Relaxed structures: amorphous Co71Nb16B13

A learned potential made each cell by melting and quenching, and DFT then relaxed it at 0 K.

A cell of the glass, with its volume free (13 B, 71 Co and 16 Nb atoms), relaxed in r2SCAN:
100
Lattice="10.4069 0 0 0 10.4069 0 0 0 10.4069" pbc="T T T"
Co 10.146 9.573 0.013
Co 7.998 3.72 0.138
Co 0.621 7.46 0.232
Co 6.636 10.236 0.317
Co 1.256 5.245 0.497
Co 2.536 3.019 0.645
Nb 8.164 7.909 0.585
Nb 4.116 8.947 0.63
Co 4.162 1.032 0.741
B 4.539 3.042 0.842
Co 4.856 6.611 0.859
Nb 10.157 3.324 0.976
Co 3.419 4.969 1.373
Co 5.907 4.386 1.548
Co 1.878 9.913 1.462
Co 8.213 5.447 1.632
Co 10.175 0.672 1.735
Co 8.016 1.469 1.753
Co 2.307 7.261 1.81
B 8.511 9.803 1.779
Co 10.229 6.183 2.075
Co 1.813 1.74 2.296
Co 5.797 1.985 2.348
Co 6.525 6.77 2.388
Co 0.028 8.646 2.446
Co 7.701 3.507 2.749
Nb 6.239 9.841 2.733
Co 1.337 4.276 2.816
Co 4.459 8.01 2.833
Co 3.782 0.24 2.961
B 9.518 4.415 3.057
B 2.826 5.722 3.137
Nb 3.763 3.094 3.254
Co 9.937 2.442 3.439
Co 4.783 5.473 3.377
Co 8.103 8.219 3.359
Co 8.862 0.025 3.703
Co 2.316 8.894 3.71
Co 0.826 0.343 3.815
B 9.711 7.197 3.808
Co 1.217 6.726 3.974
Co 8.31 5.822 4.088
Co 7.579 1.703 4.234
Co 6.096 3.683 4.537
Co 3.44 7.057 4.712
Co 1.488 2.566 4.783
Co 0.153 4.711 4.826
Nb 5.975 7.209 4.884
B 7.178 9.362 4.911
Co 2.927 0.769 5.012
Co 8.555 3.674 5.047
Co 2.566 4.779 4.951
Co 4.458 9.313 4.963
Nb 10.273 8.925 5.222
Nb 5.55 1.167 5.387
B 10.01 6.602 5.434
Co 9.822 1.599 5.715
Co 4.65 5.064 5.772
B 1.072 0.429 5.864
Co 8.155 7.69 5.876
Co 3.596 2.818 6.054
Co 7.022 5.197 6.225
Co 8.06 0.115 6.277
B 4.087 7.899 6.417
Co 2.307 9.246 6.432
Nb 1.861 6.66 6.604
Co 7.541 2.597 6.736
Co 1.058 3.861 6.762
Co 9.278 5.269 6.868
Nb 6.09 8.98 7.118
Co 3.927 0.327 7.179
Co 1.645 1.59 7.332
Co 9.95 7.449 7.346
Co 5.48 3.472 7.359
Co 3.132 4.635 7.693
Co 6.172 0.924 7.894
Nb 5.175 6.26 7.941
Nb 10.214 10.254 7.871
B 8.137 1.079 8.102
Co 7.735 7.02 8.193
Nb 9.485 2.997 8.312
Co 3.832 8.442 8.345
Co 7.302 4.53 8.439
Co 0.912 5.628 8.608
Co 1.341 8.167 8.624
Nb 3.708 2.299 8.833
Co 7.949 9.531 8.82
Co 1.332 3.391 9.068
B 9.573 8.08 9.13
B 4.846 10.369 9.138
Nb 2.387 10.23 9.263
Co 9.241 5.734 9.649
Co 5.982 8.219 9.581
Co 4.78 4.513 9.712
B 2.752 4.609 9.674
Co 3.008 6.611 9.681
Nb 6.36 2.219 9.9
Co 8.871 1.159 10.008
Co 0.882 1.409 10.122
Co 6.776 5.9 10.216

A cell of the glass, with its volume free (13 B, 71 Co and 16 Nb atoms), relaxed in r2SCAN:
100
Lattice="10.3927 0 0 0 10.3927 0 0 0 10.3927" pbc="T T T"
Co 0.469 1.424 0.17
Co 8.624 2.38 0.223
Co 3.1 0.802 0.443
Co 8.703 4.72 0.418
Nb 3.344 8.78 0.357
Co 0.909 9.687 0.437
Nb 6.412 3.798 0.546
Co 5.297 6.783 0.484
Co 0.404 3.601 0.653
Co 9.494 8.338 0.839
Co 2.894 6.421 0.948
B 7.726 9.369 1.041
Co 4.159 2.943 1.199
Co 0.287 5.888 1.192
Nb 7.637 6.697 1.34
Co 2.386 4.306 1.385
Nb 6.351 0.948 1.524
Co 5.865 8.754 1.573
Co 9.017 0.386 1.735
B 9.908 2.17 1.92
B 2.123 9.951 2.04
Co 1.482 7.959 2.146
Co 4.742 5.315 2.229
Nb 1.879 1.854 2.467
Co 4.07 7.624 2.637
Co 8.001 2.4 2.713
B 4.387 1.89 2.824
Co 7.594 4.843 2.824
Co 3.979 10.324 2.798
Co 5.788 3.353 3.037
Co 9.776 6.951 3.006
Co 8.021 8.666 2.981
Co 10.382 9.534 3.049
Nb 9.966 4.138 3.182
Co 3.474 3.767 3.506
Nb 1.987 5.784 3.484
Co 6.178 6.927 3.479
Co 5.944 9.468 3.735
Co 10.138 1.681 4.011
Co 5.884 1.348 4.193
Co 1.971 10.205 4.177
B 6.185 5.011 4.256
Co 8.179 0.298 4.385
Co 2.984 8.168 4.498
Co 3.462 1.71 4.63
Co 0.75 7.829 4.607
Co 4.255 5.942 4.718
B 4.978 7.927 4.721
B 9.025 8.611 4.718
Co 1.513 3.345 4.818
Nb 8.252 6.288 4.821
Nb 7.608 3.172 5.09
Co 5.028 3.713 5.376
Co 0.21 5.459 5.374
Co 0.009 9.913 5.446
B 2.955 4.551 5.546
Co 6.776 8.39 5.582
B 6.664 0.199 5.724
Nb 4.28 10.094 5.758
B 9.571 1.273 5.951
Co 2.215 6.512 6.132
Co 9.852 3.28 6.261
Nb 1.563 1.315 6.366
Co 9.833 7.621 6.429
Nb 6.171 5.713 6.603
Co 4.267 7.617 6.588
Co 5.754 1.861 6.694
Co 1.815 8.822 6.729
Co 8.486 9.517 6.678
Co 3.416 2.841 6.756
Co 8.018 1.317 7.085
Co 1.453 4.209 7.206
Co 8.936 5.433 7.173
Co 3.764 5.188 7.406
B 10.061 0.226 7.46
Co 7.764 7.498 7.663
Co 0.674 6.396 7.893
Nb 6.201 9.74 7.856
Nb 7.75 3.468 8.233
Co 3.626 9.354 8.217
Co 4.093 1.156 8.314
Co 10.177 2.068 8.326
Co 5.132 3.49 8.425
Co 10.139 8.738 8.512
Co 2.907 7.071 8.568
Co 1.53 0.291 8.702
Co 5.243 7.415 8.704
Co 10.131 4.297 8.929
B 1.763 8.746 8.858
Co 6.547 1.586 9.186
Co 6.875 5.738 9.187
Nb 2.441 2.768 9.308
Nb 8.653 0.153 9.496
Co 9.167 6.603 9.451
Co 1.806 5.192 9.579
Co 7.25 8.262 9.82
Co 4.17 4.985 9.911
B 4.792 1.825 10.091
Co 1.029 7.401 10.114
Co 5.33 10.025 10.065

A cell of the glass, with its volume free (13 B, 71 Co and 16 Nb atoms), relaxed in r2SCAN:
100
Lattice="10.4144 0 0 0 10.4144 0 0 0 10.4144" pbc="T T T"
Nb 7.294 3.391 0.203
Co 4.844 5.286 0.359
Co 10.057 7.998 0.388
Nb 4.728 9.995 0.396
B 8.789 1.434 0.581
Nb 6.297 7.483 0.584
B 9.522 3 0.75
Nb 2.388 5.032 1.047
B 0.563 9.658 0.973
Co 2.457 0.147 1.237
Nb 3.871 2.419 1.338
Co 1.965 8.062 1.278
Co 6.355 1.366 1.544
Nb 8.282 9.819 1.616
Co 0.196 6.17 1.677
Co 0.63 3.32 1.899
Co 4.157 7.145 1.903
Co 0.11 0.797 1.978
Co 8.892 4.677 2.038
Co 6.542 5.208 2.053
Co 8.358 7.257 2.055
B 1.815 1.732 2.262
Co 8.756 2.171 2.47
B 7.169 3.284 2.516
Co 5.952 9.383 2.504
Co 4.129 4.961 2.893
Nb 0.255 8.722 3.139
Co 3.355 8.917 3.139
Co 5.452 2.98 3.184
Co 2.046 6.666 3.164
Co 6.05 7.235 3.427
B 9.305 0.341 3.628
Co 2.493 3.051 3.565
B 7.64 6.098 3.61
Nb 4.55 0.757 3.708
Co 7.196 1.01 3.728
Co 0.554 4.73 3.665
Co 1.982 0.41 3.774
Co 9.529 6.497 4.015
Co 0.246 2.115 4.185
B 2.521 4.995 4.345
Nb 8.371 3.891 4.428
Nb 7.913 8.785 4.363
B 5.392 8.879 4.439
Co 6.048 4.917 4.452
Nb 4.054 6.835 4.789
Co 1.983 8.526 4.978
Nb 4.105 3.591 5.318
Co 1.211 6.343 5.309
Co 0.219 10.342 5.27
Co 6.269 2.294 5.56
Co 7.203 6.503 5.616
Co 1.152 3.716 5.704
Co 3.949 9.616 5.698
Nb 8.611 1.148 5.823
Co 2.434 1.544 5.834
Co 6.359 10.243 5.759
Co 10.192 8.113 5.918
B 4.593 1.207 6.01
Nb 9.392 5.708 6.393
Co 2.796 5.294 6.551
Co 5.653 8.056 6.569
Co 7.018 4.232 6.672
Co 9.522 3.215 6.801
Co 5.161 5.555 6.792
Co 8.05 8.454 6.925
Co 1.84 9.806 6.938
B 3.78 7.13 7.211
B 3.548 0.527 7.265
Co 1.76 7.433 7.423
Co 4.55 2.626 7.558
Co 0.47 1.21 7.681
Co 5.557 0.473 7.834
Co 2.208 3.098 7.795
Co 0.836 5.099 7.937
Co 10.114 9.241 7.91
Co 8.153 0.138 7.966
Co 7.099 2.393 8.01
Co 7.321 6.535 8.132
Co 3.895 8.995 8.138
B 0.258 3.283 8.449
Co 9.761 6.978 8.52
Co 8.543 4.549 8.556
Co 5.154 6.873 8.741
Co 5.79 4.455 8.808
Co 3.2 5.549 8.75
Co 6.243 8.927 8.754
Co 3.254 0.998 9.163
Co 9.169 2.25 9.177
Nb 1.741 9.3 9.436
Co 3.571 3.51 9.613
Co 8.267 8.568 9.558
Co 5.405 2.07 9.701
Co 1.279 6.553 9.8
Co 9.802 0.049 9.919
Co 7.192 0.556 9.922
Co 3.525 7.446 10.126
Nb 1.214 2.001 10.224
Co 10.313 4.54 10.154
Co 8.432 6.097 10.403

A cell of the glass, with its volume free (13 B, 71 Co and 16 Nb atoms), relaxed in r2SCAN:
100
Lattice="10.3832 0 0 0 10.3832 0 0 0 10.3832" pbc="T T T"
B 7.056 7.448 0.04
Co 3.401 4.735 0.142
B 7.043 4.239 0.189
Co 6.696 9.464 0.215
Co 8.993 8.274 0.27
Co 0.874 6.873 0.404
Co 4.133 9.381 0.418
Co 9.317 1.882 0.472
Co 5.667 5.866 0.56
Co 5.325 3.312 0.698
Co 8.663 6.068 0.843
Co 3.504 7.029 0.785
B 3.254 0.6 1.016
B 5.535 7.94 0.973
Co 1.342 9.212 0.973
Co 5.984 1.051 1.198
B 2.231 3.597 1.521
Nb 1.138 1.486 1.594
Co 7.676 2.957 1.771
Nb 8.448 10.317 1.923
Nb 10.096 4.378 2.008
Co 2.019 5.557 1.963
Co 7.328 7.691 2.079
Co 3.662 2.114 2.214
Co 7.078 5.217 2.356
Co 9.948 7.761 2.355
B 5.643 2.41 2.618
Nb 4.313 4.487 2.668
Co 4.945 7.01 2.674
Nb 5.204 9.681 2.8
Co 2.834 10.221 2.95
Nb 2.172 7.9 2.986
Co 0.238 10.032 3.036
Co 9.597 2.072 3.284
Co 7.092 1.236 3.442
Co 1.789 3.697 3.503
B 8.335 3.994 3.599
Co 8.721 6.23 3.77
Co 0.79 5.898 3.934
Co 6.429 3.626 3.952
Co 6.662 8.291 4.219
Co 1.936 1.503 4.323
Co 8.86 8.807 4.325
B 9.013 0.458 4.373
Co 3.196 5.874 4.397
B 0.03 7.634 4.48
Co 4.106 8.122 4.591
Nb 4.619 1.665 4.676
Co 10.034 3.97 4.741
Nb 5.76 6.021 4.804
Co 3.325 3.527 5.255
Nb 0.864 9.795 5.266
Co 6.403 0.147 5.406
Nb 7.978 2.412 5.509
B 1.301 3.032 5.541
Co 1.768 7.439 5.585
Co 3.463 9.959 5.643
Co 7.899 4.907 5.653
Co 10.277 1.674 5.883
Co 1.656 4.968 5.979
Co 7.932 7.355 6.036
Co 9.973 6.123 6.05
Co 5.795 3.87 6.177
Nb 5.781 8.576 6.623
Nb 8.477 10.132 6.677
Co 3.936 5.126 6.78
B 4.827 0.618 6.909
Co 3.717 7.409 6.922
Co 10.039 8.193 6.961
Nb 2.307 1.428 7.175
Co 4.269 2.685 7.321
Co 6.185 6.075 7.309
Co 6.433 1.844 7.404
Nb 10.193 3.932 7.416
B 8.346 5.855 7.435
Co 1.926 9.04 7.422
Co 0.208 0.247 7.923
Co 7.533 3.922 7.871
Co 8.862 1.933 8.115
Nb 1.551 6.385 8.075
Co 4.022 9.617 8.173
Co 2.479 3.925 8.282
Co 7.845 8.041 8.442
Co 6.478 10.161 8.362
Co 5.369 4.08 8.872
Co 4.098 6.077 8.886
Co 9.643 6.35 8.908
Co 0.61 2.202 9.219
Co 5.394 7.888 9.181
Co 0.273 8.675 9.167
Co 7.313 5.798 9.283
Nb 4.662 1.284 9.431
Co 2.69 8.131 9.408
Co 8.618 10.374 9.492
Co 2.154 0.18 9.594
Co 7.153 2.205 9.745
Co 8.967 3.999 9.863
B 0.139 0.235 10.15
Co 0.977 4.507 10.09
Co 2.755 2.532 10.219
